Relaxed structures: MoTeS on PbI2

In the stack, the two sheets are strained by up to about 3% to share a cell.

The stack (I8Mo7Pb4S7Te7), relaxed in r2SCAN+rVV10:
33
Lattice="9.0021 0 0 -4.501 7.796 0 0 0 24.6563" pbc="T T F"
I 0 2.599 6.967
I 4.5 2.598 6.966
I -2.251 6.498 6.967
I 2.252 6.496 6.967
Pb 4.5 0.003 8.889
Pb 2.252 3.897 8.888
Pb 6.751 3.897 8.889
Pb -4.501 7.795 8.891
I 2.255 1.296 10.805
I 6.749 1.301 10.805
I -0.006 5.193 10.779
I 4.505 5.203 10.803
S 4.17 0.913 14.309
S 0.947 2.029 14.314
S 6.74 3.144 14.308
S 3.521 4.247 14.316
S 0.314 5.37 14.335
S -2.902 6.483 14.307
S 2.884 7.589 14.311
Mo 0.31 0.169 15.765
Mo 6.098 1.284 15.763
Mo 2.881 2.395 15.766
Mo -0.335 3.511 15.771
Mo 5.454 4.626 15.764
Mo 2.242 5.738 15.774
Mo -0.977 6.855 15.769
Te 4.169 0.913 17.635
Te 0.953 2.025 17.638
Te 6.738 3.14 17.636
Te 3.527 4.251 17.638
Te 0.309 5.368 17.643
Te -2.906 6.481 17.635
Te 2.883 7.597 17.637
